Relaxed structures from a DFT study of the gas-phase protolysis HfCl4 + HCOOH → Hf(HCOO)Cl3 + HCl

They can include metastable forms and fragments. Learned potentials proposed many of the starting structures.

A free molecule (1 C, 3 Cl, 1 H, 1 Hf and 2 O atoms, singlet), relaxed in ωB97X-D3(BJ):
8
pbc="F F F"
Hf 0.309 -0.566 0.664
Cl 1.054 0.739 2.433
Cl 1.945 -1.952 -0.227
Cl -1.157 -2.067 1.683
O -1.308 0.161 -0.572
C -0.548 0.993 -1.173
H -0.961 1.65 -1.959
O 0.666 1.042 -0.849

The reactants' complex (1 C, 4 Cl, 2 H, 1 Hf and 2 O atoms, singlet), relaxed in ωB97X-D3(BJ):
10
pbc="F F F"
Hf 0.501 -1.002 1.009
Cl -1.808 -1.123 0.336
Cl 2.127 -1.877 -0.424
Cl 0.327 -2.812 2.468
Cl 1.129 0.628 2.562
O 0.543 0.743 -0.44
C -0.103 1.424 -1.229
H 0.364 2.262 -1.774
O -1.361 1.261 -1.515
H -1.718 0.496 -0.992
